Relaxed crystal structures

MgRu (P4/mmm), no spin, relaxed in r2SCAN:
{"group": "P4/mmm", "cell": {"a": 2.705, "c": 4.168}, "sites": [["Mg", "1a", 0, 0, 0], ["Ru", "1d", 0.5, 0.5, 0.5]]}

VRu (Pmma), relaxed in r2SCAN:
{"group": "Pmma", "cell": {"a": 12.892, "b": 2.906, "c": 4.302}, "sites": [["V", "2e", 0.25, 0, 0.1809], ["V", "4i", 0.0745, 0, 0.6852], ["Ru", "2f", 0.25, 0.5, 0.6779], ["Ru", "4j", 0.0933, 0.5, 0.1823]]}

VRu (P4/nmm), relaxed in r2SCAN:
{"group": "P4/nmm", "origin": 2, "cell": {"a": 2.943, "c": 6.204}, "sites": [["V", "2c", 0.25, 0.25, 0.1265], ["Ru", "2c", 0.25, 0.25, 0.6555]]}

VRu (Pm-3m), relaxed in PBEsol:
{"group": "Pm-3m", "cell": {"a": 2.971}, "sites": [["Ru", "1a", 0, 0, 0], ["V", "1b", 0.5, 0.5, 0.5]]}
